Relaxed structures from a DFT study of Ta on Mo's site in free-standing monolayer MoS2 (2H) under 2% biaxial tension

They can include metastable forms and reference structures, such as a clean host or a free molecule. Learned potentials proposed many of the starting structures, and made any amorphous part.

A slab (Mo35S72Ta, charge -2, net moment 1 μB), relaxed in r2SCAN+rVV10:
108
Lattice="19.4144 0 0 -9.7072 16.8134 0 0 0 19" pbc="T T F"
S 0.001 1.901 7.952
S 3.24 1.87 7.968
S 6.472 1.866 7.968
S 9.708 1.866 7.967
S 12.944 1.867 7.967
S 16.176 1.87 7.968
S -1.619 4.681 7.965
S 1.621 4.682 7.966
S 4.853 4.671 7.969
S 8.09 4.671 7.967
S 11.325 4.671 7.967
S 14.563 4.671 7.968
S -3.235 7.477 7.966
S 0.001 7.475 7.967
S 3.236 7.477 7.966
S 6.47 7.473 7.968
S 9.707 7.472 7.967
S 12.945 7.474 7.967
S -4.849 10.272 7.965
S -1.615 10.276 7.966
S 1.616 10.276 7.966
S 4.85 10.272 7.966
S 8.088 10.275 7.968
S 11.327 10.275 7.968
S -6.463 13.069 7.965
S -3.233 13.075 7.966
S 0 13.074 7.965
S 3.234 13.075 7.966
S 6.464 13.07 7.965
S 9.708 13.072 7.967
S -8.06 15.862 7.952
S -4.842 15.875 7.964
S -1.614 15.877 7.965
S 1.614 15.877 7.964
S 4.844 15.875 7.964
S 8.062 15.863 7.952
Ta 0.001 0 9.5
Mo 3.26 0.003 9.5
Mo 16.157 0.002 9.499
Mo 1.633 2.82 9.501
Mo 4.855 2.802 9.501
Mo 8.091 2.802 9.5
Mo 11.326 2.802 9.499
Mo 14.561 2.803 9.499
Mo 17.784 2.82 9.5
Mo -3.234 5.613 9.5
Mo 0.001 5.611 9.501
Mo 3.235 5.612 9.501
Mo 6.472 5.605 9.501
Mo 9.708 5.604 9.5
Mo 12.944 5.605 9.5
Mo -4.851 8.407 9.5
Mo -1.617 8.41 9.5
Mo 1.618 8.41 9.501
Mo 4.852 8.408 9.501
Mo 8.09 8.407 9.5
Mo 11.326 8.406 9.5
Mo -6.463 11.206 9.5
Mo -3.233 11.207 9.5
Mo 0.001 11.209 9.5
Mo 3.234 11.208 9.5
Mo 6.464 11.206 9.5
Mo 9.707 11.209 9.5
Mo -4.848 14.008 9.5
Mo -1.615 14.009 9.499
Mo 1.616 14.009 9.499
Mo 4.849 14.008 9.499
Mo 8.081 13.99 9.5
Mo 11.334 13.989 9.5
Mo -3.229 16.808 9.5
Mo 0 16.811 9.499
Mo 3.23 16.808 9.499
S 0 1.9 11.048
S 3.241 1.87 11.033
S 6.473 1.866 11.032
S 9.708 1.866 11.032
S 12.944 1.866 11.031
S 16.176 1.87 11.031
S -1.619 4.681 11.035
S 1.62 4.681 11.036
S 4.853 4.671 11.033
S 8.091 4.67 11.033
S 11.325 4.67 11.032
S 14.563 4.671 11.032
S -3.235 7.477 11.035
S 0 7.476 11.034
S 3.236 7.477 11.035
S 6.471 7.473 11.033
S 9.708 7.472 11.033
S 12.945 7.473 11.032
S -4.849 10.272 11.034
S -1.615 10.276 11.034
S 1.616 10.276 11.034
S 4.85 10.272 11.035
S 8.088 10.275 11.032
S 11.327 10.275 11.032
S -6.462 13.069 11.035
S -3.232 13.075 11.033
S 0.001 13.075 11.033
S 3.233 13.076 11.033
S 6.464 13.07 11.035
S 9.707 13.072 11.033
S -8.06 15.862 11.048
S -4.843 15.876 11.035
S -1.613 15.877 11.034
S 1.614 15.877 11.033
S 4.843 15.875 11.035
S 8.062 15.863 11.048

A slab (Mo35S72Ta, charge +1), relaxed in rev-vdW-DF2:
108
Lattice="19.4005 0 0 -9.7003 16.8013 0 0 0 19" pbc="T T F"
S 0.001 1.913 7.953
S 3.24 1.871 7.964
S 6.472 1.867 7.958
S 9.7 1.867 7.953
S 12.928 1.868 7.954
S 16.163 1.87 7.961
S -1.622 4.693 7.958
S 1.624 4.692 7.96
S 4.853 4.671 7.958
S 8.084 4.668 7.955
S 11.315 4.668 7.953
S 14.547 4.672 7.954
S -3.234 7.477 7.952
S 0 7.481 7.953
S 3.234 7.476 7.954
S 6.466 7.467 7.955
S 9.699 7.466 7.954
S 12.933 7.467 7.953
S -4.842 10.262 7.952
S -1.614 10.269 7.952
S 1.614 10.269 7.952
S 4.842 10.261 7.952
S 8.081 10.262 7.956
S 11.319 10.262 7.956
S -6.448 13.049 7.958
S 6.448 13.049 7.958
S -3.222 13.061 7.953
S 0 13.064 7.951
S 3.221 13.06 7.951
S 9.7 13.061 7.962
S -8.043 15.845 7.954
S 8.045 15.846 7.952
S -4.825 15.861 7.959
S -1.608 15.864 7.952
S 1.607 15.864 7.951
S 4.825 15.861 7.957
Ta 0 0 9.5
Mo -1.627 2.832 9.499
Mo 1.627 2.831 9.502
Mo 4.853 2.801 9.503
Mo 8.087 2.801 9.501
Mo 11.314 2.801 9.499
Mo 14.548 2.802 9.498
Mo -3.24 5.616 9.499
Mo 0 5.619 9.501
Mo 3.239 5.616 9.502
Mo 6.469 5.602 9.502
Mo 9.7 5.6 9.5
Mo 12.931 5.603 9.499
Mo -4.848 8.402 9.499
Mo -1.616 8.408 9.5
Mo 1.616 8.408 9.501
Mo 4.848 8.402 9.501
Mo 8.082 8.398 9.5
Mo 11.317 8.397 9.499
Mo -6.457 11.188 9.5
Mo -3.227 11.197 9.5
Mo 0 11.201 9.5
Mo 3.227 11.198 9.5
Mo 6.457 11.188 9.5
Mo 9.7 11.198 9.5
Mo -8.062 13.976 9.5
Mo -4.834 13.991 9.5
Mo -1.61 13.997 9.5
Mo 1.611 13.997 9.499
Mo 4.834 13.992 9.499
Mo 8.062 13.977 9.499
Mo -6.435 16.795 9.502
Mo -3.217 16.799 9.501
Mo 0 16.799 9.499
Mo 3.217 16.8 9.498
Mo 6.435 16.794 9.498
S -0.002 1.912 11.047
S 3.24 1.87 11.04
S 6.474 1.867 11.045
S 9.701 1.867 11.046
S 12.929 1.867 11.042
S 16.161 1.87 11.036
S -1.624 4.693 11.041
S 1.622 4.692 11.043
S 4.853 4.672 11.046
S 8.086 4.668 11.047
S 11.316 4.667 11.045
S 14.547 4.671 11.042
S -3.235 7.477 11.047
S -0.001 7.481 11.048
S 3.234 7.477 11.049
S 6.467 7.467 11.047
S 9.7 7.466 11.046
S 12.934 7.467 11.045
S -4.842 10.261 11.047
S -1.614 10.269 11.048
S 1.614 10.27 11.048
S 4.842 10.263 11.048
S 8.081 10.263 11.044
S 11.319 10.262 11.043
S -6.448 13.049 11.042
S 6.448 13.05 11.04
S -3.221 13.06 11.048
S 0 13.064 11.048
S 3.222 13.061 11.046
S 9.7 13.061 11.037
S -8.044 15.844 11.047
S 8.044 15.846 11.046
S -4.825 15.86 11.043
S -1.607 15.863 11.048
S 1.608 15.864 11.046
S 4.825 15.861 11.039

A slab (Mo35S72Ta, net moment 1 μB), relaxed in rev-vdW-DF2:
108
Lattice="19.4005 0 0 -9.7003 16.8013 0 0 0 19" pbc="T T F"
S 0 1.909 7.949
S -0.001 13.065 7.95
S -8.048 15.847 7.95
S 8.046 15.847 7.948
S 1.609 15.864 7.95
S 3.24 1.871 7.96
S 6.471 1.866 7.955
S 9.7 1.867 7.952
S 12.929 1.867 7.953
S 16.162 1.87 7.959
S -1.622 4.689 7.955
S 1.622 4.689 7.956
S 4.852 4.671 7.956
S 8.084 4.668 7.953
S 11.316 4.668 7.952
S 14.549 4.671 7.954
S -3.234 7.475 7.951
S 0 7.478 7.952
S 3.233 7.475 7.952
S 6.466 7.467 7.953
S 9.7 7.466 7.953
S 12.933 7.467 7.952
S -4.843 10.263 7.951
S -1.614 10.269 7.95
S 1.614 10.268 7.951
S 4.843 10.262 7.951
S 8.081 10.264 7.954
S 11.319 10.264 7.954
S -6.451 13.053 7.955
S -3.225 13.062 7.951
S 3.224 13.062 7.95
S 6.451 13.052 7.954
S 9.7 13.061 7.959
S -4.83 15.862 7.955
S -1.611 15.864 7.951
S 4.828 15.861 7.954
Ta -0.002 0 9.5
Mo -1.629 2.829 9.5
Mo 1.629 2.828 9.501
Mo 4.854 2.802 9.501
Mo 8.086 2.801 9.5
Mo 11.315 2.801 9.499
Mo 14.547 2.802 9.499
Mo -3.238 5.614 9.5
Mo 0 5.617 9.501
Mo 3.237 5.614 9.501
Mo 6.468 5.602 9.501
Mo 9.7 5.601 9.5
Mo 12.932 5.602 9.499
Mo -4.849 8.402 9.5
Mo -1.617 8.407 9.5
Mo 1.616 8.407 9.5
Mo 4.848 8.402 9.5
Mo 8.083 8.399 9.5
Mo 11.317 8.398 9.5
Mo -6.457 11.191 9.5
Mo -3.228 11.198 9.499
Mo 0 11.201 9.499
Mo 3.227 11.198 9.499
Mo 6.456 11.191 9.499
Mo 9.7 11.197 9.5
Mo -8.066 13.976 9.5
Mo -4.837 13.993 9.5
Mo -1.612 13.998 9.499
Mo 1.611 13.997 9.498
Mo 4.836 13.993 9.498
Mo 8.065 13.977 9.5
Mo -6.437 16.798 9.501
Mo -3.22 16.798 9.5
Mo -0.001 16.799 9.499
Mo 3.219 16.798 9.498
Mo 6.435 16.797 9.499
S 3.24 1.87 11.042
S 6.472 1.866 11.046
S 9.701 1.866 11.046
S 12.929 1.866 11.044
S 16.161 1.87 11.04
S -1.623 4.689 11.045
S 1.621 4.689 11.046
S 4.852 4.671 11.047
S 8.085 4.667 11.047
S 11.316 4.667 11.046
S 14.548 4.671 11.045
S -3.234 7.476 11.048
S -0.001 7.479 11.049
S 3.233 7.476 11.049
S 6.467 7.467 11.047
S 9.7 7.466 11.047
S 12.933 7.467 11.047
S -4.843 10.263 11.048
S -1.614 10.269 11.048
S 1.614 10.269 11.048
S 4.843 10.263 11.048
S 8.08 10.264 11.045
S 11.32 10.263 11.045
S -6.451 13.052 11.045
S -3.224 13.062 11.048
S 0 13.065 11.047
S 3.223 13.062 11.047
S 6.45 13.052 11.044
S 9.7 13.06 11.041
S -4.829 15.862 11.046
S -1.61 15.864 11.048
S 1.609 15.864 11.047
S 4.827 15.861 11.044
S -0.001 1.909 11.052
S -8.048 15.847 11.051
S 8.046 15.847 11.051

A slab (Mo35S72Ta, charge -1), relaxed in rev-vdW-DF2:
108
Lattice="19.4005 0 0 -9.7003 16.8013 0 0 0 19" pbc="T T F"
S 0 1.903 7.938
S -8.052 15.849 7.938
S 8.052 15.85 7.939
S 3.236 1.868 7.956
S 6.468 1.865 7.954
S 9.7 1.865 7.953
S 12.933 1.865 7.954
S 16.165 1.868 7.957
S -1.619 4.68 7.952
S 1.619 4.68 7.951
S 4.849 4.669 7.954
S 8.083 4.667 7.954
S 11.318 4.667 7.953
S 14.552 4.669 7.954
S -3.232 7.473 7.952
S 0 7.473 7.952
S 3.232 7.473 7.952
S 6.465 7.468 7.954
S 9.7 7.468 7.954
S 12.935 7.468 7.953
S -4.845 10.266 7.951
S -1.615 10.268 7.951
S 1.615 10.268 7.951
S 4.845 10.266 7.951
S 8.081 10.268 7.954
S 11.319 10.268 7.955
S -6.457 13.058 7.951
S -3.229 13.064 7.952
S 0 13.065 7.951
S 3.229 13.065 7.951
S 6.457 13.059 7.951
S 9.7 13.065 7.956
S -4.838 15.864 7.95
S -1.613 15.864 7.951
S 1.613 15.864 7.951
S 4.838 15.864 7.951
Ta 0 0 9.5
Mo 3.258 -0.001 9.5
Mo 16.143 -0.001 9.5
Mo -1.627 2.821 9.5
Mo 1.628 2.821 9.5
Mo 4.853 2.802 9.5
Mo 8.085 2.799 9.499
Mo 11.316 2.799 9.499
Mo 14.549 2.802 9.5
Mo -3.233 5.611 9.5
Mo 0 5.611 9.5
Mo 3.233 5.61 9.5
Mo 6.466 5.602 9.5
Mo 9.7 5.601 9.5
Mo 12.935 5.602 9.5
Mo -4.847 8.402 9.5
Mo -1.616 8.405 9.5
Mo 1.615 8.405 9.5
Mo 4.847 8.403 9.5
Mo 8.082 8.401 9.5
Mo 11.318 8.4 9.5
Mo -6.458 11.196 9.5
Mo -3.229 11.199 9.5
Mo 0 11.201 9.499
Mo 3.229 11.2 9.499
Mo 6.457 11.197 9.5
Mo 9.7 11.199 9.5
Mo -8.071 13.98 9.5
Mo -4.842 13.996 9.5
Mo -1.613 13.998 9.499
Mo 1.613 13.998 9.499
Mo 4.842 13.997 9.5
Mo 8.071 13.98 9.5
Mo -3.225 16.796 9.499
Mo 0 16.798 9.499
Mo 3.225 16.795 9.499
S 3.236 1.868 11.043
S 6.468 1.865 11.045
S 9.7 1.865 11.046
S 12.933 1.864 11.045
S 16.165 1.868 11.044
S -1.62 4.68 11.049
S 1.619 4.68 11.049
S 4.849 4.669 11.046
S 8.083 4.667 11.046
S 11.318 4.667 11.046
S 14.552 4.669 11.046
S -3.232 7.473 11.049
S 0 7.473 11.048
S 3.232 7.473 11.048
S 6.465 7.468 11.046
S 9.7 7.468 11.046
S 12.935 7.468 11.046
S -4.844 10.266 11.049
S -1.614 10.269 11.048
S 1.615 10.269 11.048
S 4.844 10.266 11.048
S 8.081 10.268 11.046
S 11.32 10.267 11.046
S -6.457 13.058 11.049
S -3.228 13.065 11.047
S 0 13.065 11.048
S 3.228 13.065 11.047
S 6.457 13.059 11.048
S 9.7 13.065 11.045
S -4.838 15.864 11.049
S -1.613 15.864 11.048
S 1.612 15.864 11.047
S 4.837 15.864 11.049
S 0 1.903 11.062
S -8.052 15.85 11.062
S 8.053 15.85 11.062
